Relaxed crystal structures

Sr3CaSi8 (R32), relaxed in r2SCAN:
{"group": "R32", "cell": {"a": 9.167, "c": 11.303}, "sites": [["Sr", "9d", 0.2503, 0, 0], ["Ca", "3b", 0, 0, 0.5], ["Si", "6c", 0, 0, 0.2069], ["Si", "18f", 0.0486, 0.6009, 0.9008]]}

Sr3MgSi8 (R32), relaxed in r2SCAN:
{"group": "R32", "cell": {"a": 9.135, "c": 11.143}, "sites": [["Sr", "9d", 0.2521, 0, 0], ["Mg", "3b", 0, 0, 0.5], ["Si", "6c", 0, 0, 0.2223], ["Si", "18f", 0.0447, 0.5968, 0.8996]]}

Ba3CaSi8 (R32), relaxed in r2SCAN:
{"group": "R32", "cell": {"a": 9.367, "c": 11.584}, "sites": [["Ba", "9d", 0.2488, 0, 0], ["Ca", "3b", 0, 0, 0.5], ["Si", "6c", 0, 0, 0.2192], ["Si", "18f", 0.0478, 0.6029, 0.9017]]}

Sr3CaGe8 (R32), relaxed in r2SCAN:
{"group": "R32", "cell": {"a": 9.443, "c": 11.722}, "sites": [["Sr", "9d", 0.25, 0, 0], ["Ca", "3b", 0, 0, 0.5], ["Ge", "6c", 0, 0, 0.1958], ["Ge", "18f", 0.0413, 0.5877, 0.8978]]}

Ba3MgSi8 (R32), relaxed in r2SCAN:
{"group": "R32", "cell": {"a": 9.343, "c": 11.38}, "sites": [["Ba", "9d", 0.2515, 0, 0], ["Mg", "3b", 0, 0, 0.5], ["Si", "6c", 0, 0, 0.2456], ["Si", "18f", 0.0459, 0.6013, 0.9008]]}

MgSi2 (P4332), relaxed in r2SCAN:
{"group": "P4_332", "cell": {"a": 6.138}, "sites": [["Mg", "4a", 0.125, 0.125, 0.125], ["Si", "8c", 0.4396, 0.4396, 0.4396]]}
